Relaxed point defects in MgGeAl6P8 (Pm)

Each is one defect in a periodic cell, named by the atoms that it adds and removes. Nearby atoms may have rearranged, and its site needn't be the most stable one. Unless it was free, the lattice is the bulk crystal's, which may come from another functional.

One P vacancy (Al24Ge4Mg4P31, charge +3), relaxed in r2SCAN:
63
Lattice="-6.3763 7.826 6.7062 6.3763 7.826 -6.7062 -6.3727 7.826 -6.7139" pbc="T T T"
P -0.806 15.652 -12.154
Al 0.003 13.674 -11.252
P -0.784 13.558 -9.053
Al -3.172 13.671 -9.048
Al -3.172 17.634 -9.05
Ge -0.048 11.712 -7.923
P 2.324 11.689 -7.858
P -4.03 11.755 -7.908
P -3.754 15.654 -7.88
P -4.032 19.548 -7.909
Mg -0.789 15.652 -7.774
Al -3.089 7.826 -5.683
P -7.159 11.749 -5.703
P -0.802 11.736 -5.71
Al -3.216 11.769 -5.684
Al -3.217 19.536 -5.685
P -7.158 19.556 -5.702
Al 3.234 7.826 -5.633
Al -3.165 15.652 -5.566
P -7.17 15.652 -5.473
P -0.787 7.826 -5.435
P -0.821 15.652 -5.342
P -3.997 5.878 -4.615
P 2.402 5.864 -4.552
P -3.998 9.775 -4.615
P 2.401 9.788 -4.553
Al 0.038 5.848 -4.548
Al -6.375 9.804 -4.547
Al 0.038 9.805 -4.548
Al -6.355 13.66 -4.503
P -3.99 13.679 -4.526
Al -0.012 13.651 -4.501
Al -6.355 17.645 -4.502
P -3.99 17.625 -4.527
Al -3.039 5.346 -2.607
Al -3.038 10.308 -2.607
P -0.799 5.783 -2.318
P -7.16 9.92 -2.347
P -0.798 9.87 -2.318
P -7.202 13.622 -2.314
P -0.816 13.58 -2.302
Al -9.573 13.683 -2.269
Al -3.186 13.741 -2.292
Al -9.573 17.621 -2.27
Al -3.187 17.563 -2.292
P -7.202 17.685 -2.314
Ge -0.015 3.91 -1.191
Ge -0.017 11.743 -1.191
Ge -6.427 11.768 -1.217
P -4.055 11.79 -1.151
P -10.243 15.652 -1.192
P -3.863 15.651 -1.159
Mg 0.069 7.826 -1.115
Mg -6.364 15.653 -1.094
Mg -0.008 15.653 -1.104
P -7.179 11.743 0.998
Al -3.171 3.896 1.073
Al -3.171 11.757 1.072
Al -3.03 7.827 1.652
P -4.013 5.816 2.184
Al -6.388 9.828 2.206
P -4.013 9.838 2.184
P -7.194 9.9 4.404

One P vacancy (Al24Ge4Mg4P31, charge +1), loosely relaxed in r2SCAN:
63
Lattice="-6.3763 7.826 6.7062 6.3763 7.826 -6.7062 -6.3727 7.826 -6.7139" pbc="T T T"
P -0.803 15.65 -12.138
Al 0.019 13.636 -11.281
P -0.806 13.585 -9.05
Al -3.189 13.708 -9.014
Al -3.079 17.614 -8.98
Ge -0.021 11.734 -7.933
P 2.353 11.74 -7.891
P -4.02 11.754 -7.89
P -3.852 15.684 -7.91
P -3.989 19.533 -7.907
Mg 0.034 15.583 -7.759
P -7.148 19.519 -5.761
P -7.178 11.793 -5.707
P -0.796 11.774 -5.686
Al -3.231 19.552 -5.657
Al -3.176 7.814 -5.644
Al 3.247 7.807 -5.644
Al -3.219 11.789 -5.646
Al -3.168 15.677 -5.639
P -7.177 15.693 -5.482
P -0.826 15.663 -5.415
P -0.828 7.861 -5.329
Al 0.152 9.833 -4.726
P -3.983 5.859 -4.557
Al -6.38 9.839 -4.6
P -4.001 9.807 -4.615
Al 0.043 5.84 -4.486
P 2.412 5.858 -4.546
P 2.471 9.804 -4.523
Al -6.355 13.722 -4.522
P -3.983 13.715 -4.537
Al 0.012 13.697 -4.464
P -3.988 17.62 -4.524
Al -6.369 17.651 -4.493
Al -3.174 5.844 -2.34
P -0.79 5.85 -2.285
Al -4.045 9.738 -2.302
P -7.032 9.895 -2.31
P -0.783 13.394 -2.282
Al -9.586 13.691 -2.29
P -7.209 13.667 -2.312
Al -3.135 13.676 -2.32
Al -9.574 17.604 -2.284
Al -3.178 17.603 -2.296
P -7.194 17.685 -2.281
Ge -0.026 11.32 -1.348
Ge -0.018 3.947 -1.203
P -3.778 7.791 -1.159
Ge -6.432 11.831 -1.178
P -4.072 11.781 -1.153
P -10.245 15.648 -1.172
P -3.816 15.631 -1.183
Mg -0.009 8.028 -1.143
Mg -0.024 15.551 -1.112
Mg -6.332 15.668 -1.049
P -7.194 11.761 1.033
Al -3.212 3.961 1.058
Al -3.145 7.856 1.123
Al -3.172 11.719 1.079
P -3.987 5.889 2.176
Al -6.365 9.819 2.206
P -3.991 9.802 2.188
P -7.176 9.882 4.418

One P vacancy (Al24Ge4Mg4P31, charge -1), loosely relaxed in r2SCAN:
63
Lattice="-6.3763 7.826 6.7062 6.3763 7.826 -6.7062 -6.3727 7.826 -6.7139" pbc="T T T"
P -0.873 15.655 -12.14
Al -0.02 13.691 -11.174
P -0.822 13.648 -8.95
Al -3.215 13.756 -9.013
Al -3.166 17.656 -8.991
Ge -0.053 11.733 -7.885
P -4.041 11.774 -7.922
P 2.333 11.751 -7.882
P -3.936 15.713 -7.903
P -3.94 19.608 -7.869
Al -3.188 7.795 -5.69
P -0.842 11.719 -5.658
P -7.227 11.754 -5.697
Al -3.243 11.766 -5.679
Al -3.171 15.671 -5.658
Al 3.146 7.871 -5.585
Al 3.072 11.717 -5.601
P -7.163 19.591 -5.623
P -0.85 7.786 -5.465
P -7.152 15.701 -5.493
P -0.813 15.632 -5.432
P -4.024 9.785 -4.653
P 2.38 5.859 -4.551
Al 0.005 5.832 -4.516
P -4.006 5.865 -4.531
Al -6.384 9.803 -4.546
Al -0.006 13.643 -4.466
Al -6.36 13.702 -4.546
P -3.982 13.708 -4.542
P -3.981 17.629 -4.534
Al -6.375 17.669 -4.475
P 2.191 9.801 -4.445
Al -0.359 9.764 -4.288
Al -2.871 9.776 -2.576
P -0.798 5.847 -2.298
Al -3.177 5.886 -2.305
P -7.161 9.861 -2.328
P -0.776 13.337 -2.269
P -7.147 13.611 -2.325
Al -9.538 13.703 -2.316
Al -3.126 13.663 -2.303
Al -9.585 17.611 -2.306
Al -3.186 17.618 -2.299
P -7.205 17.687 -2.275
P -3.702 7.921 -1.255
P -3.911 11.665 -1.255
Ge -0.044 3.944 -1.199
Mg -0.12 8.147 -1.212
Ge 0.038 11.325 -1.155
Ge -6.32 11.718 -1.249
P -10.272 15.644 -1.223
P -3.803 15.645 -1.18
Mg -6.246 7.865 -1.081
Mg -0.06 15.515 -1.11
Mg -6.315 15.651 -1.089
Al -3.118 7.852 1.044
P -7.137 11.725 0.986
Al -3.179 11.735 1.044
Al -9.565 11.753 1.059
P -3.989 5.897 2.148
Al -6.356 9.794 2.194
P -3.98 9.791 2.157
P -7.178 9.874 4.407

One Mg vacancy (Al24Ge4Mg3P32, charge -2), relaxed in r2SCAN:
63
Lattice="-6.3763 7.826 6.7062 6.3763 7.826 -6.7062 -6.3727 7.826 -6.7139" pbc="T T T"
P -0.807 15.652 -12.156
Al -0.016 13.686 -11.141
Al -3.103 13.717 -9.001
Al -3.103 17.586 -9.001
P -0.744 13.753 -8.926
Ge -0.056 11.807 -7.958
P -4.012 11.748 -7.906
P 2.337 11.745 -7.905
P -3.881 15.652 -7.896
P -4.011 19.555 -7.907
P -7.176 11.727 -5.692
P -0.796 11.741 -5.712
Al 3.147 11.742 -5.65
Al -3.088 15.652 -5.662
P -7.176 19.576 -5.692
Al -3.169 7.826 -5.623
Al 3.227 7.826 -5.632
Al -3.215 11.729 -5.645
P -0.779 15.652 -5.573
Al -3.215 19.575 -5.645
P -0.82 7.826 -5.432
P -7.211 15.652 -5.441
P -3.982 13.694 -4.557
Al -0.011 13.733 -4.567
P -3.982 17.61 -4.557
Al 0.015 5.838 -4.514
P -3.998 5.862 -4.532
P 2.398 5.863 -4.527
P -3.998 9.789 -4.532
Al 0.015 9.814 -4.514
P 2.398 9.788 -4.527
Al -6.365 13.677 -4.525
Al -6.365 17.626 -4.525
Al -6.393 9.792 -4.435
P -0.823 5.764 -2.314
Al -3.216 5.931 -2.269
Al -3.216 9.72 -2.269
P -0.823 9.887 -2.313
P -7.179 13.595 -2.313
P -0.802 13.601 -2.336
Al -9.558 13.694 -2.323
Al -3.185 13.689 -2.313
Al -9.558 17.609 -2.323
Al -3.185 17.614 -2.313
P -7.179 17.708 -2.313
P -7.12 9.724 -2.219
Ge -6.432 11.67 -1.252
Ge -0.023 3.909 -1.205
P -3.98 7.826 -1.188
P -4.039 11.732 -1.198
Ge -0.023 11.742 -1.205
P -10.216 15.652 -1.186
P -3.845 15.651 -1.184
Mg -0.016 7.826 -1.1
Mg -6.366 15.652 -1.097
Al -3.189 7.826 0.995
P -7.172 11.736 0.994
Al -3.229 11.736 1.056
Al -6.387 9.744 2.139
P -3.995 5.87 2.158
P -3.994 9.781 2.158
P -7.179 9.876 4.37
Mg -6.367 7.826 5.601

One Mg vacancy (Al24Ge4Mg3P32, charge -1, atomic moments summing to 0.5 μB), relaxed in r2SCAN:
63
Lattice="-6.3763 7.826 6.7062 6.3763 7.826 -6.7062 -6.3727 7.826 -6.7139" pbc="T T T"
P -0.809 15.651 -12.147
Al -0.011 13.705 -11.119
Al -3.106 13.697 -9.008
Al -3.106 17.606 -9.008
P -0.748 13.757 -8.884
Ge -0.051 11.786 -7.969
P -4.013 11.738 -7.91
P 2.337 11.738 -7.908
P -3.889 15.652 -7.941
P -4.013 19.565 -7.909
P -7.17 11.696 -5.695
P -0.8 11.707 -5.728
Al 3.158 11.725 -5.659
Al -3.202 15.652 -5.708
P -7.169 19.608 -5.695
Al -3.169 7.826 -5.617
Al 3.225 7.826 -5.625
Al -3.222 11.714 -5.648
Al -3.222 19.589 -5.648
P -0.821 7.826 -5.434
P -7.195 15.651 -5.447
P -0.848 15.651 -5.434
Al 0.041 13.633 -4.58
P -3.979 13.687 -4.563
P -3.98 17.616 -4.563
P -3.999 5.866 -4.521
Al 0.016 5.853 -4.503
P 2.397 5.863 -4.525
P -3.999 9.785 -4.521
Al 0.016 9.799 -4.503
P 2.397 9.789 -4.525
Al -6.367 13.666 -4.542
Al -6.367 17.637 -4.542
Al -6.387 9.773 -4.413
P -0.806 13.627 -2.356
P -0.831 5.753 -2.305
Al -3.224 5.925 -2.26
Al -3.224 9.726 -2.26
P -0.831 9.898 -2.305
P -7.175 13.602 -2.331
Al -9.552 13.698 -2.321
Al -3.193 13.695 -2.314
Al -9.552 17.606 -2.321
Al -3.193 17.608 -2.314
P -7.175 17.701 -2.331
P -7.124 9.721 -2.178
Ge -6.427 11.691 -1.263
Ge -0.019 3.89 -1.217
P -3.991 7.826 -1.17
P -4.04 11.739 -1.202
Ge -0.019 11.761 -1.218
P -10.206 15.652 -1.184
P -3.842 15.652 -1.181
Mg -0.028 7.826 -1.109
Mg -6.363 15.652 -1.1
Al -3.164 7.826 0.992
P -7.177 11.77 0.978
Al -3.218 11.752 1.048
P -3.968 5.865 2.146
Al -6.335 9.844 2.126
P -3.968 9.787 2.147
P -7.182 9.85 4.35
Mg -6.35 7.826 5.618

One Al vacancy (Al23Ge4Mg4P32, charge -3), relaxed in r2SCAN:
63
Lattice="-6.3763 7.826 6.7062 6.3763 7.826 -6.7062 -6.3727 7.826 -6.7139" pbc="T T T"
P -0.817 15.651 -12.147
Al 0.004 13.675 -11.207
Al -3.229 13.611 -8.967
P -0.821 13.567 -9.007
Al -3.19 17.59 -9.003
P 2.385 11.737 -7.91
P -3.833 15.636 -7.877
P -4.041 19.563 -7.895
P -4.013 11.737 -7.794
Ge -0.005 11.737 -7.819
Mg -0.007 15.637 -7.806
P -7.157 11.737 -5.706
P -0.893 11.737 -5.712
P -7.186 19.562 -5.706
Al 3.22 7.836 -5.622
Al -3.201 7.893 -5.576
Al 3.186 11.737 -5.645
Al -3.201 15.581 -5.577
Al -3.227 19.563 -5.641
P -0.832 7.841 -5.434
P -7.194 15.648 -5.441
P -0.832 15.632 -5.434
P -3.992 5.854 -4.551
P -3.959 9.831 -4.569
Al -0.011 9.881 -4.573
P -3.959 13.643 -4.569
Al -0.011 13.593 -4.572
P -3.992 17.619 -4.551
Al 0.01 5.873 -4.515
P 2.391 5.87 -4.537
Al -6.263 9.79 -4.521
P 2.389 9.792 -4.524
Al -6.263 13.684 -4.521
Al -6.373 17.624 -4.5
Al -3.24 9.746 -2.386
Al -3.241 13.728 -2.386
P -0.812 5.769 -2.313
Al -3.186 5.875 -2.308
P -7.188 9.878 -2.325
P -0.827 9.865 -2.334
P -7.188 13.596 -2.325
P -0.828 13.609 -2.334
Al -9.567 13.71 -2.297
Al -3.186 17.6 -2.308
Al -9.604 17.689 -2.261
P -7.197 17.733 -2.3
Ge 0.06 3.911 -1.223
P -3.856 7.813 -1.157
Ge -6.395 11.737 -1.213
P -4.021 11.736 -1.208
Ge -0.062 11.737 -1.23
P -10.209 15.664 -1.17
P -3.856 15.661 -1.157
Mg 0.023 7.829 -1.1
Mg -6.384 15.663 -1.1
P -7.176 11.737 1.014
Al -3.156 7.812 1.084
Al -3.244 11.737 1.052
P -3.987 5.856 2.182
Al -6.366 9.775 2.191
P -3.986 9.779 2.169
P -7.188 9.88 4.393
Mg -6.353 7.819 5.606

One Al vacancy (Al23Ge4Mg4P32, charge -2, atomic moments summing to 0.5 μB), relaxed in r2SCAN:
63
Lattice="-6.3763 7.826 6.7062 6.3763 7.826 -6.7062 -6.3727 7.826 -6.7139" pbc="T T T"
P -0.814 15.656 -12.155
Al 0.006 13.682 -11.209
Al -3.221 13.602 -8.977
P -0.819 13.566 -9.013
Al -3.195 17.592 -9.006
P 2.371 11.737 -7.921
P -3.835 15.625 -7.897
P -4.037 19.563 -7.896
P -4.014 11.737 -7.783
Ge -0.015 11.737 -7.825
Mg -0.003 15.628 -7.812
P -7.17 11.737 -5.736
P -0.904 11.737 -5.71
Al 3.171 11.737 -5.659
P -7.181 19.563 -5.697
Al 3.219 7.836 -5.624
Al -3.159 7.892 -5.634
Al -3.159 15.581 -5.633
Al -3.222 19.563 -5.646
P -0.814 7.847 -5.439
P -7.191 15.643 -5.449
P -0.815 15.628 -5.438
P -3.988 5.877 -4.556
Al -0.002 9.885 -4.572
Al -0.003 13.589 -4.572
P -3.988 17.597 -4.556
Al 0.014 5.871 -4.516
P 2.393 5.872 -4.537
Al -6.343 9.816 -4.52
P -4.011 9.787 -4.504
P 2.392 9.795 -4.53
Al -6.343 13.658 -4.52
P -4.011 13.686 -4.505
Al -6.37 17.618 -4.502
P -0.811 5.773 -2.318
Al -3.181 5.873 -2.313
Al -3.203 9.77 -2.321
P -7.193 9.876 -2.31
P -0.81 9.873 -2.331
P -7.193 13.598 -2.311
P -0.81 13.6 -2.33
Al -9.572 13.708 -2.3
Al -3.203 13.705 -2.321
Al -3.181 17.601 -2.313
Al -9.598 17.699 -2.271
P -7.196 17.734 -2.307
Ge 0.062 3.911 -1.249
P -3.853 7.813 -1.165
Ge -6.402 11.737 -1.205
P -4.024 11.737 -1.18
Ge -0.049 11.737 -1.212
P -10.211 15.675 -1.191
P -3.852 15.661 -1.165
Mg 0.023 7.825 -1.105
Mg -6.378 15.672 -1.107
P -7.176 11.737 1.016
Al -3.158 7.812 1.082
Al -3.237 11.737 1.074
P -3.985 5.853 2.176
Al -6.362 9.778 2.19
P -3.983 9.776 2.17
P -7.188 9.875 4.388
Mg -6.353 7.823 5.601

One Ge vacancy (Al24Ge3Mg4P32, charge -4), loosely relaxed in r2SCAN:
63
Lattice="-6.3763 7.826 6.7062 6.3763 7.826 -6.7062 -6.3727 7.826 -6.7139" pbc="T T T"
P -0.809 15.626 -12.156
Al -0.051 13.56 -11.252
P -0.816 13.622 -8.998
Al -3.194 13.727 -9.006
Al -3.195 17.71 -8.956
P -4.026 11.737 -7.896
Ge -0.063 11.737 -7.894
P 2.334 11.739 -7.887
P -3.874 15.677 -7.903
P -4.095 19.565 -7.887
P -7.161 19.564 -5.779
Al -3.224 19.563 -5.753
Al -3.177 7.802 -5.65
P -7.191 11.738 -5.7
P -0.795 11.739 -5.674
Al -3.177 15.674 -5.653
Al 3.224 7.848 -5.625
Al -3.202 11.739 -5.634
Al 3.108 11.737 -5.615
P -0.827 7.797 -5.482
P -0.827 15.68 -5.488
P -7.184 15.674 -5.45
P -3.99 9.78 -4.553
P -3.99 13.697 -4.554
P -4.002 5.844 -4.539
Al 0.01 5.845 -4.524
P 2.389 5.868 -4.537
Al -6.361 9.778 -4.528
P 2.36 9.78 -4.516
Al -6.361 13.697 -4.527
P -4.002 17.631 -4.538
Al -6.427 17.74 -4.546
Al -0.073 9.757 -4.39
Al -0.074 13.723 -4.392
P -0.81 5.786 -2.304
Al -3.2 5.874 -2.309
Al -3.038 9.763 -2.331
P -7.174 9.884 -2.33
P -0.782 10.059 -2.263
P -0.786 13.428 -2.265
Al -9.573 13.594 -2.251
P -7.177 13.594 -2.329
Al -3.042 13.714 -2.33
Al -9.569 17.575 -2.3
Al -3.2 17.603 -2.307
P -7.192 17.679 -2.292
Ge -0.038 3.913 -1.208
P -3.843 7.829 -1.18
Mg -0.064 7.98 -1.177
Ge -6.339 11.739 -1.216
P -3.987 11.737 -1.197
Mg -0.062 15.5 -1.175
P -10.25 15.627 -1.194
P -3.845 15.648 -1.18
Mg -6.344 7.847 -1.117
Mg -6.347 15.63 -1.112
P -7.163 11.737 1.009
Al -3.152 7.801 1.082
Al -3.109 11.738 1.077
P -4.017 5.869 2.189
Al -6.366 9.803 2.182
P -3.987 9.781 2.169
P -7.186 9.865 4.402

One Ge vacancy (Al24Ge3Mg4P32, charge -3, atomic moments summing to 0.5 μB), relaxed in r2SCAN:
63
Lattice="-6.3763 7.826 6.7062 6.3763 7.826 -6.7062 -6.3727 7.826 -6.7139" pbc="T T T"
P -0.811 15.614 -12.169
Al -0.06 13.574 -11.225
Al -3.194 13.739 -9.005
P -0.811 13.657 -8.976
Al -3.168 17.718 -8.964
P -4.026 11.738 -7.918
Ge -0.056 11.738 -7.942
P 2.341 11.738 -7.904
P -3.876 15.702 -7.908
P -4.053 19.564 -7.891
P -7.196 11.738 -5.69
Al -3.204 11.738 -5.668
P -0.787 11.738 -5.733
P -7.176 19.565 -5.71
Al -3.229 19.564 -5.747
Al -3.188 7.799 -5.65
Al 3.224 7.834 -5.626
Al 3.115 11.738 -5.629
Al -3.188 15.678 -5.649
P -7.187 15.689 -5.462
P -0.836 7.821 -5.431
P -0.836 15.655 -5.431
P -3.996 9.791 -4.574
P -3.996 13.685 -4.573
P -4.016 5.843 -4.545
Al 0.008 5.853 -4.498
P 2.379 5.871 -4.531
Al -6.365 9.772 -4.543
P 2.368 9.785 -4.523
Al -6.365 13.704 -4.543
P -4.016 17.634 -4.546
Al -6.436 17.729 -4.519
Al -0.049 9.819 -4.449
Al -0.049 13.657 -4.449
P -0.796 5.82 -2.275
Al -3.187 5.877 -2.326
Al -3.112 9.834 -2.345
P -7.154 9.865 -2.332
P -0.83 10.262 -2.321
P -0.83 13.214 -2.321
Al -9.545 13.585 -2.258
P -7.155 13.612 -2.331
Al -3.112 13.643 -2.345
Al -9.57 17.564 -2.299
P -7.187 17.646 -2.27
Al -3.186 17.599 -2.327
Ge -0.035 3.913 -1.195
P -3.795 7.854 -1.198
Mg -0.05 8.106 -1.158
Ge -6.384 11.738 -1.205
P -4.029 11.738 -1.153
Mg -0.05 15.37 -1.158
P -10.252 15.601 -1.202
P -3.795 15.623 -1.198
Mg -6.312 7.854 -1.068
Mg -6.312 15.623 -1.068
P -7.166 11.738 1.032
Al -3.152 7.816 1.08
Al -3.112 11.738 1.117
P -4.009 5.866 2.184
Al -6.369 9.798 2.208
P -3.997 9.78 2.176
P -7.172 9.83 4.432

One interstitial P atom (Al24Ge4Mg4P33, charge +1), loosely relaxed in r2SCAN:
65
Lattice="-6.3763 7.826 6.7062 6.3763 7.826 -6.7062 -6.3727 7.826 -6.7139" pbc="T T T"
P -0.777 15.677 -12.172
Al 0.06 13.704 -11.282
P -0.794 13.481 -9.093
Al -3.172 13.6 -9.101
Al -3.067 17.607 -9.002
Ge -0.005 11.652 -7.962
P -4.048 11.743 -7.918
P 2.361 11.742 -7.908
P -3.633 15.615 -7.853
P -3.959 19.564 -7.926
Mg -1.127 15.061 -7.24
Al -3.101 7.85 -5.686
Al 3.263 7.857 -5.657
P -7.168 11.742 -5.708
P -0.778 11.744 -5.743
Al -3.202 11.765 -5.693
Al 3.176 11.753 -5.659
P -7.163 19.585 -5.692
P -0.768 7.858 -5.47
P -7.143 15.676 -5.538
Al -3.331 15.676 -5.45
P -1.109 15.608 -4.75
P -3.954 5.899 -4.592
P 2.379 5.902 -4.58
Al -6.256 9.808 -4.6
P -3.902 9.811 -4.585
Al -0.004 5.88 -4.513
Al 0.069 9.82 -4.523
P 2.462 9.803 -4.519
P -4.04 13.643 -4.52
Al 0.059 13.607 -4.477
Al -6.399 13.689 -4.548
Al -6.409 17.652 -4.512
P -4.044 17.71 -4.536
Al -3.077 9.915 -2.366
P -7.213 13.713 -2.361
Al -3.261 5.877 -2.346
P -0.852 5.854 -2.297
P -0.718 9.86 -2.316
P -6.965 9.964 -2.313
P -0.734 13.546 -2.292
Al -9.585 13.742 -2.332
Al -3.097 13.758 -2.334
Al -9.587 17.592 -2.307
P -7.208 17.627 -2.311
Al -3.112 17.642 -2.346
P -3.845 7.98 -1.257
Ge -6.327 11.922 -1.257
Ge -0.056 3.954 -1.231
Ge 0.033 11.703 -1.175
P -3.962 11.827 -1.215
P -10.275 15.66 -1.187
P -3.769 15.701 -1.211
Mg 0.162 7.832 -1.133
Mg -6.269 15.66 -1.1
P -5.778 8.896 -0.764
P -7.153 11.789 0.943
Al -3.106 7.883 1.047
Al -9.561 11.773 1.023
Al -3.202 11.773 1.04
Al -6.3 9.812 1.985
P -3.961 5.909 2.107
P -3.944 9.808 2.145
P -7.128 9.96 4.268
Mg -6.422 7.884 5.531

One interstitial P atom (Al24Ge4Mg4P33, charge +3), loosely relaxed in r2SCAN:
65
Lattice="-6.3763 7.826 6.7062 6.3763 7.826 -6.7062 -6.3727 7.826 -6.7139" pbc="T T T"
P -0.812 15.65 -12.264
Al 0.087 13.676 -11.434
Al -3.216 13.716 -9.077
P -0.668 13.68 -9.126
Al -3.216 17.585 -9.079
P -3.993 11.764 -7.94
Ge 0.088 11.769 -7.89
P 2.422 11.753 -7.908
P -3.996 19.533 -7.94
P -3.744 15.651 -7.824
Mg -1.219 15.652 -7.485
P -7.155 11.758 -5.751
Al -3.084 7.824 -5.71
Al 3.223 7.823 -5.738
Al -3.188 11.765 -5.701
P -0.774 11.756 -5.724
P -7.158 19.541 -5.746
Al -3.19 19.535 -5.701
P -0.761 7.821 -5.516
P -7.257 15.65 -5.459
Al -3.237 15.647 -5.42
P -0.899 15.651 -5.126
Al -6.29 9.798 -4.728
P -3.931 5.861 -4.626
Al 0.052 5.862 -4.573
P 2.437 5.878 -4.594
P -3.931 9.788 -4.625
Al 0.051 9.781 -4.575
P 2.434 9.768 -4.596
P -4.026 13.638 -4.531
Al 0.033 13.616 -4.48
Al -6.39 13.66 -4.542
Al -6.389 17.639 -4.541
P -4.024 17.659 -4.533
P -5.699 7.82 -2.601
Al -3.113 5.815 -2.403
P -0.753 5.83 -2.352
P -7.045 9.791 -2.421
Al -3.112 9.831 -2.403
P -0.752 9.82 -2.353
P -7.187 13.481 -2.344
P -0.793 13.554 -2.304
Al -9.554 13.671 -2.332
Al -3.166 13.694 -2.322
Al -9.554 17.624 -2.332
Al -3.168 17.603 -2.321
P -7.188 17.821 -2.345
P -3.921 7.823 -1.286
P -3.876 15.648 -1.256
Ge -0.005 3.958 -1.243
Ge -6.291 11.703 -1.186
P -3.957 11.719 -1.205
Ge -0.008 11.691 -1.238
P -10.166 15.647 -1.24
Mg -6.396 15.651 -1.193
Mg 0.059 7.825 -1.063
Al -3.18 3.915 1.046
P -7.152 11.717 0.98
Al -3.182 11.732 1.043
Al -3.244 7.823 1.136
P -3.99 5.835 2.15
P -3.989 9.811 2.15
Al -6.342 9.859 2.228
P -7.171 9.92 4.403
Mg -6.307 7.824 5.502

One interstitial P atom (Al24Ge4Mg4P33, charge -1), loosely relaxed in r2SCAN:
65
Lattice="-6.3763 7.826 6.7062 6.3763 7.826 -6.7062 -6.3727 7.826 -6.7139" pbc="T T T"
P -0.873 15.654 -12.078
Al 0.007 13.697 -11.194
P -0.796 13.616 -8.984
Al -3.178 13.803 -9.017
Al -3.195 17.639 -8.998
P -4.003 11.863 -7.954
Ge -0.032 11.749 -7.866
P 2.347 11.755 -7.903
P -3.846 15.718 -7.868
P -4.007 19.585 -7.871
Al -3.066 7.621 -5.812
P -4.249 9.551 -5.728
Al 3.152 11.739 -5.672
P -7.192 11.783 -5.71
Al -3.252 11.79 -5.664
P -7.162 19.58 -5.655
Al 3.188 7.844 -5.644
P -0.844 11.744 -5.649
Al -3.13 15.762 -5.634
P -0.785 7.815 -5.428
P -7.189 15.659 -5.371
P -0.793 15.684 -5.412
P -3.936 13.831 -4.59
Al 0.018 5.845 -4.487
P -3.986 5.861 -4.524
P 2.379 5.93 -4.506
Al -0.021 9.814 -4.484
P 2.364 9.81 -4.534
Al -6.349 9.852 -4.54
Al -6.294 13.669 -4.505
Al -0.011 13.685 -4.475
Al -6.355 17.645 -4.475
P -3.979 17.669 -4.518
P -4.211 10.67 -3.802
Al -9.508 13.609 -2.412
P -0.815 5.806 -2.29
Al -3.18 5.895 -2.287
P -7.211 9.863 -2.308
P -7.135 13.566 -2.309
P -0.798 13.645 -2.254
Al -3.185 13.707 -2.322
Al -9.569 17.638 -2.251
Al -3.168 17.626 -2.291
P -7.192 17.722 -2.271
P -0.75 9.882 -2.236
Al -3.091 9.822 -2.02
P -10.159 15.543 -1.354
Ge 0.003 3.949 -1.197
Ge -6.372 11.703 -1.188
Ge -0.007 11.776 -1.166
P -3.849 15.675 -1.194
P -3.843 7.82 -1.115
Mg -6.361 7.852 -1.075
Mg -6.36 15.647 -1.103
Mg 0.028 7.821 -1.016
P -3.999 11.827 -1.033
P -7.169 11.738 1.036
Al -3.149 7.83 1.133
Al -9.577 11.757 1.088
Al -3.204 11.804 1.174
P -4.008 5.835 2.123
Al -6.34 9.819 2.238
P -3.966 9.814 2.204
P -7.158 9.884 4.447
Mg -6.278 7.874 5.734

One interstitial P atom (Al24Ge4Mg4P33, charge -3), loosely relaxed in r2SCAN:
65
Lattice="-6.3763 7.826 6.7062 6.3763 7.826 -6.7062 -6.3727 7.826 -6.7139" pbc="T T T"
P -0.844 15.703 -12.144
Al 0.014 13.728 -11.225
P -0.827 13.649 -9.046
Al -3.2 13.711 -9.018
Al -3.146 17.688 -8.992
P -4.053 11.763 -7.902
Ge -0.028 11.797 -7.932
P 2.365 11.823 -7.923
P -3.771 15.685 -7.896
Mg -0.04 15.692 -7.851
P -3.971 19.594 -7.833
P -7.224 11.75 -5.758
P -0.765 7.836 -5.715
Al -3.218 11.767 -5.661
P -0.801 11.76 -5.735
Al -3.098 7.881 -5.648
Al 3.175 7.888 -5.609
Al 3.1 11.769 -5.642
Al -3.171 15.706 -5.632
P -7.21 19.637 -5.629
P -0.839 15.733 -5.521
P -7.285 15.677 -5.264
P -3.994 9.836 -4.556
Al -6.358 9.866 -4.555
P -4.04 13.729 -4.581
Al -0.066 13.753 -4.569
P -3.973 5.948 -4.516
P 2.357 5.92 -4.532
Al -0.036 5.984 -4.514
P 2.326 9.835 -4.497
Al -6.41 13.644 -4.546
Al -6.424 17.721 -4.478
P -4.023 17.662 -4.527
Al -0.085 9.793 -4.432
P -1.122 8.6 -2.715
P -1 11.365 -2.596
P -7.235 13.555 -2.36
P -0.931 13.615 -2.423
P -0.785 5.958 -2.264
Al -3.153 6.061 -2.269
P -7.164 9.922 -2.341
Al -3.045 9.857 -2.334
Al -9.616 13.712 -2.289
Al -3.248 13.783 -2.333
Al -9.579 17.646 -2.293
Al -3.191 17.644 -2.298
P -7.21 17.75 -2.291
Ge -0.092 3.899 -1.31
Mg -6.363 15.635 -1.31
Ge -6.409 11.767 -1.159
P -4.05 11.792 -1.19
P -10.249 15.686 -1.186
P -3.885 15.717 -1.166
P -3.947 7.941 -1.117
Mg 0.006 15.518 -1.073
Mg 0.159 7.891 -0.79
Ge 0.255 10.669 -0.77
Al -3.233 7.862 1.096
Al -9.577 11.801 1.093
P -7.173 11.795 1.083
Al -3.223 11.8 1.063
P -4.051 5.895 2.183
Al -6.386 9.822 2.211
P -4.012 9.849 2.186
P -7.193 9.737 4.411
